Relaxed structures: Fm-3m Au(100) on C2/m Sc2Si2O7(110)

12 cells of Au(100) on 4 of Sc2Si2O7(110), with [051] along [1-14]; the film is strained by +2.1% and −4.1% in the plane and +1.8% along its normal. The learned potential PET-MAD placed the film on the substrate, for up to three pairs of terminations. DFT then relaxed up to 6 Å on each side of the interface, with the rest of the substrate held and the rest of the film rigid, and the same atoms of each slab alone.

The interface (Au72O112Sc32Si32), relaxed in r2SCAN+rVV10:
248
Lattice="8.6455 5.3045 0 -1.4331 10.609 0 0 0 46.08" pbc="T T F"
O 3.568 7.899 6.962
O 8.249 7.899 6.962
O 2.851 13.203 6.962
O 7.532 13.203 6.962
O 1.91 5.593 7.198
O 6.591 5.593 7.198
O 1.194 10.897 7.198
O 5.875 10.897 7.198
Sc 1.027 3.838 7.634
Sc 5.708 3.838 7.634
Sc 0.31 9.142 7.634
Sc 4.991 9.142 7.634
Si 2.668 6.873 7.843
Si 7.349 6.873 7.843
Si 1.951 12.177 7.843
Si 6.632 12.177 7.843
O 2.278 2.558 8.611
O 1.561 7.863 8.611
O 6.242 7.863 8.611
O 5.526 13.167 8.611
O 3.634 6.317 9.044
O 8.315 6.317 9.044
O 2.917 11.621 9.044
O 7.598 11.621 9.044
O 0.387 4.141 9.498
O 5.068 4.141 9.498
O -0.33 9.445 9.498
O 4.351 9.445 9.498
Si -0.503 5.325 10.189
Si 4.178 5.325 10.189
Si -1.219 10.63 10.189
Si 3.462 10.63 10.189
Sc 1.796 2.886 10.628
Sc 1.08 8.191 10.628
Sc 5.761 8.191 10.628
Sc 5.044 13.495 10.628
O 2.916 4.656 10.971
O 2.199 9.961 10.971
O 6.88 9.961 10.971
O 6.164 15.265 10.971
O 1.131 0.978 11.14
O 0.415 6.282 11.14
O 5.096 6.282 11.14
O 4.379 11.587 11.14
O 3.193 2.13 12.12
O 0.66 3.803 12.121
O 5.341 3.803 12.121
O 2.477 7.435 12.12
O 7.158 7.435 12.12
O -0.057 9.108 12.121
O 4.624 9.108 12.121
O 6.441 12.739 12.12
Sc 1.815 5.504 12.552
Sc 6.496 5.504 12.552
Sc 1.098 10.809 12.552
Sc 5.779 10.809 12.552
Si 4.122 3.158 12.985
Si 3.406 8.462 12.985
Si 8.087 8.462 12.985
Si 7.37 13.767 12.985
O 3.193 4.277 13.726
O 2.477 9.582 13.726
O 7.158 9.582 13.726
O 6.441 14.886 13.726
O 0.191 2.305 14.126
O -0.526 7.609 14.126
O 4.155 7.609 14.126
O 3.439 12.914 14.126
O 1.153 5.636 14.526
O 5.834 5.636 14.526
O 0.436 10.941 14.526
O 5.117 10.941 14.526
Si 0.941 1.452 15.267
Si 0.224 6.756 15.267
Si 4.905 6.756 15.267
Si 4.189 12.061 15.267
Sc 2.531 4.41 15.7
Sc 1.815 9.714 15.7
Sc 6.496 9.714 15.7
Sc 5.779 15.019 15.7
O 1.869 2.479 16.131
O 3.687 6.11 16.13
O 8.368 6.11 16.13
O 1.153 7.783 16.131
O 5.834 7.783 16.131
O 2.97 11.415 16.13
O 7.651 11.415 16.13
O 5.117 13.088 16.131
O 3.91 3.63 17.208
O 1.376 5.303 17.209
O 6.057 5.303 17.209
O 3.193 8.935 17.208
O 7.874 8.935 17.208
O 0.66 10.608 17.209
O 5.341 10.608 17.209
O 7.158 14.239 17.208
Sc 2.531 7.004 17.64
Sc 7.212 7.004 17.64
Sc 1.815 12.309 17.64
Sc 6.496 12.308 17.64
Si 0.158 4.657 18.073
Si 4.839 4.658 18.073
Si -0.559 9.962 18.073
Si 4.122 9.962 18.073
O -0.055 0.473 18.814
O -0.771 5.777 18.814
O 3.91 5.777 18.814
O 3.193 11.082 18.814
O 0.907 3.804 19.214
O 5.588 3.805 19.214
O 0.191 9.109 19.214
O 4.872 9.109 19.214
O 2.586 1.832 19.614
O 1.87 7.136 19.614
O 6.551 7.136 19.614
O 5.834 12.441 19.614
Si 1.657 2.951 20.355
Si 0.941 8.256 20.355
Si 5.622 8.256 20.355
Si 4.905 13.56 20.355
Sc 3.248 5.91 20.788
Sc 7.929 5.91 20.788
Sc 2.531 11.214 20.788
Sc 7.212 11.214 20.788
O 0.447 2.308 21.226
O 2.595 3.962 21.225
O -0.271 7.613 21.222
O 4.408 7.61 21.219
O 1.876 9.263 21.231
O 6.557 9.265 21.229
O 3.693 12.913 21.216
O 5.841 14.571 21.228
O -0.055 5.144 22.175
O 4.641 5.142 22.178
O -0.759 10.441 22.196
O 3.92 10.44 22.162
O 2.15 6.757 22.379
O 6.83 6.765 22.369
O 1.425 12.066 22.377
O 6.109 12.074 22.367
Sc 4.004 3.217 22.693
Sc 3.295 8.517 22.711
Sc 7.973 8.518 22.73
Sc 7.253 13.824 22.716
Si 0.872 6.086 23.136
Si 5.567 6.085 23.14
Si 4.847 11.379 23.124
Si 0.158 11.397 23.153
O 0.7 1.931 23.899
O 0.006 7.247 23.889
O 4.693 7.238 23.894
O 3.96 12.521 23.879
O 1.4 4.984 24.193
O 6.134 5.009 24.203
O 0.723 10.347 24.247
O 5.412 10.285 24.167
O 3.527 3.527 24.686
O 2.806 8.822 24.72
O 6.783 14.134 24.734
O 7.466 8.792 24.751
Si 2.388 4.503 25.391
Si 7.076 4.503 25.426
Si 1.693 9.813 25.431
Si 6.353 9.82 25.409
Sc 3.278 12.869 25.744
Sc 0.049 2.251 25.822
Sc -0.665 7.559 25.789
Sc 4.012 7.553 25.783
O 3.092 5.801 26.026
O 7.075 11.118 26.025
O 7.77 5.783 26.114
O 2.431 11.083 26.105
O 1.536 3.5 26.326
O 4.731 14.112 26.316
O 0.803 8.831 26.364
O 5.413 8.912 26.365
Au 1.671 1.719 28.691
Au 2.911 4.404 28.727
Au 0.407 5.751 28.688
Au 6.646 5.821 28.708
Au 4.143 7.054 28.721
Au 1.662 8.346 28.675
Au 7.874 8.409 28.678
Au -0.931 9.727 28.686
Au 5.358 9.771 28.683
Au 2.798 11.078 28.669
Au 6.586 12.438 28.652
Au 3.988 13.707 28.703
Au 3.583 2.433 30.746
Au 3.466 9.073 30.73
Au 0.954 10.384 30.743
Au 4.685 11.707 30.711
Au -0.136 1.106 30.802
Au 1.059 3.767 30.794
Au 4.802 5.091 30.768
Au 2.257 6.409 30.783
Au -0.245 7.747 30.769
Au 5.995 7.756 30.797
Au 7.187 10.389 30.763
Au 5.873 14.372 30.758
Au 1.743 1.772 32.837
Au 2.94 4.43 32.841
Au 6.642 5.741 32.849
Au 0.394 5.76 32.849
Au 4.121 7.082 32.842
Au 1.619 8.418 32.834
Au -0.904 9.724 32.846
Au 5.314 9.734 32.833
Au 2.815 11.062 32.83
Au 6.519 12.382 32.829
Au 4.014 13.689 32.83
Au 7.853 8.406 32.859
Au -0.137 1.11 34.937
Au 3.585 2.436 34.937
Au 1.065 3.762 34.937
Au 4.787 5.088 34.937
Au 2.267 6.414 34.937
Au -0.252 7.74 34.937
Au 5.989 7.74 34.937
Au 3.469 9.066 34.937
Au 0.95 10.393 34.937
Au 7.191 10.393 34.937
Au 4.671 11.719 34.937
Au 5.873 14.371 34.937
Au 1.721 1.765 37.043
Au 2.923 4.417 37.043
Au 0.404 5.743 37.043
Au 6.645 5.743 37.043
Au 4.125 7.069 37.043
Au 1.606 8.395 37.043
Au 7.847 8.395 37.043
Au -0.914 9.721 37.043
Au 5.328 9.721 37.043
Au 2.808 11.047 37.043
Au 6.53 12.374 37.043
Au 4.01 13.7 37.043
Au -0.139 1.103 39.13
Au 3.583 2.429 39.13
Au 1.063 3.755 39.13
Au 4.785 5.082 39.13
Au 2.265 6.408 39.13
Au -0.254 7.734 39.13
Au 5.987 7.734 39.13
Au 3.468 9.06 39.13
Au 0.948 10.386 39.13
Au 7.189 10.386 39.13
Au 4.67 11.712 39.13
Au 5.872 14.364 39.13

The strained slab of Fm-3m Au(100) alone (Au72), relaxed in r2SCAN+rVV10:
72
Lattice="8.6455 5.3045 0 -1.4331 10.609 0 0 0 24" pbc="T T F"
Au 1.718 1.773 6.796
Au 2.92 4.425 6.796
Au 0.4 5.751 6.796
Au 6.641 5.751 6.796
Au 4.122 7.077 6.796
Au 1.602 8.403 6.796
Au 7.844 8.403 6.796
Au -0.917 9.729 6.796
Au 5.324 9.729 6.796
Au 2.804 11.056 6.796
Au 6.526 12.382 6.796
Au 4.006 13.708 6.796
Au -0.144 1.11 8.866
Au 3.578 2.436 8.866
Au 1.058 3.762 8.866
Au 4.78 5.088 8.866
Au 2.26 6.414 8.866
Au -0.259 7.74 8.866
Au 5.982 7.74 8.866
Au 3.462 9.067 8.866
Au 0.943 10.393 8.867
Au 7.184 10.393 8.866
Au 4.664 11.719 8.866
Au 5.867 14.371 8.866
Au 1.717 1.774 10.943
Au 2.919 4.426 10.943
Au 0.399 5.753 10.943
Au 6.641 5.753 10.943
Au 4.121 7.079 10.943
Au 1.601 8.405 10.943
Au 7.843 8.405 10.943
Au -0.918 9.731 10.943
Au 5.323 9.731 10.943
Au 2.803 11.057 10.943
Au 6.525 12.383 10.943
Au 4.005 13.709 10.943
Au -0.144 1.112 13.046
Au 3.578 2.438 13.046
Au 1.058 3.764 13.046
Au 4.78 5.09 13.046
Au 2.26 6.417 13.046
Au -0.26 7.743 13.046
Au 5.982 7.743 13.046
Au 3.462 9.069 13.046
Au 0.942 10.395 13.046
Au 7.184 10.395 13.046
Au 4.664 11.721 13.046
Au 5.866 14.373 13.046
Au 1.714 1.767 15.153
Au 2.916 4.419 15.153
Au 0.397 5.745 15.153
Au 6.638 5.745 15.153
Au 4.118 7.072 15.153
Au 1.599 8.398 15.153
Au 7.84 8.398 15.153
Au -0.921 9.724 15.153
Au 5.32 9.724 15.153
Au 2.801 11.05 15.153
Au 6.522 12.376 15.153
Au 4.003 13.702 15.153
Au -0.146 1.106 17.24
Au 3.576 2.432 17.24
Au 1.056 3.758 17.24
Au 4.778 5.084 17.24
Au 2.258 6.41 17.24
Au -0.261 7.736 17.24
Au 5.98 7.736 17.24
Au 3.46 9.062 17.24
Au 0.941 10.388 17.24
Au 7.182 10.388 17.24
Au 4.662 11.715 17.24
Au 5.864 14.367 17.24
